Relaxed point defects in Ta5NC3 (Cm)

Each is one defect in a periodic cell, named by the atoms that it adds and removes. Nearby atoms may have rearranged, and its site needn't be the most stable one. Unless it was free, the lattice is the bulk crystal's, which may come from another functional.

One Ta vacancy (C24N8Ta39), relaxed in r2SCAN:
71
Lattice="9.8147 0 -0.005 -4.9042 8.8898 4.9246 19.6294 -17.7797 -0.01" pbc="T T T"
Ta 24.519 -15.572 -0.006
Ta 19.627 -13.334 -0.005
Ta 9.876 -8.89 0.015
Ta 9.813 -4.446 0
Ta 4.889 -2.208 0.004
Ta 9.818 0 0.047
Ta 16.792 -8.89 0.927
Ta 21.618 -15.611 0.971
C 26.494 -15.564 0.999
Ta 16.727 -13.342 0.968
C 21.57 -13.341 0.998
C 16.657 -11.106 0.99
Ta 21.644 -11.109 0.954
C 11.788 -8.89 0.999
Ta 11.83 -6.67 0.959
C 16.657 -6.673 0.99
Ta 6.912 -4.438 0.973
C 11.755 -4.439 1.003
C 6.864 -2.216 1.009
Ta 11.804 -2.169 0.976
C 1.948 0 0.978
Ta 6.85 0 0.955
C 23.546 -11.115 1.949
C 18.656 -8.89 1.936
C 18.639 -13.334 1.952
Ta 23.494 -13.346 2.001
Ta 18.595 -11.107 1.993
Ta 13.708 -8.89 1.991
C 13.731 -6.665 1.954
Ta 18.595 -6.673 1.993
C 8.825 -4.446 1.957
Ta 13.679 -4.433 2.006
Ta 8.841 -2.176 2.024
C 13.72 -2.213 1.961
Ta 3.812 0 2.031
C 8.81 0 1.964
C 3.905 2.213 1.966
Ta 8.841 2.176 2.024
Ta 15.686 -11.103 2.93
N 20.633 -11.085 2.944
N 15.733 -8.89 2.931
Ta 20.601 -8.89 2.93
N 10.819 -6.695 2.949
Ta 15.686 -6.677 2.93
Ta 10.775 -4.494 2.927
N 15.719 -4.442 2.945
Ta 5.888 -2.214 2.934
Ta 5.888 2.214 2.934
Ta 0.961 4.494 2.932
N 10.796 -2.321 2.951
N 5.91 0 2.957
N 0.981 2.321 2.956
N 5.905 4.442 2.95
Ta 17.676 -8.89 3.897
C 22.568 -8.89 3.923
C 17.647 -6.672 3.917
Ta 17.668 -4.45 3.939
C 12.741 -4.441 3.923
C 7.852 -2.217 3.925
Ta 12.677 -2.193 3.899
Ta 7.855 0 3.908
C 12.746 0 3.93
Ta 2.862 2.193 3.904
C 7.852 2.217 3.925
C 2.927 4.441 3.929
Ta 7.854 4.45 3.944
C -1.983 6.672 3.927
Ta 12.772 -6.675 3.964
Ta 2.957 6.675 3.969
Ta 9.816 -2.26 4.915
Ta 9.816 2.26 4.915
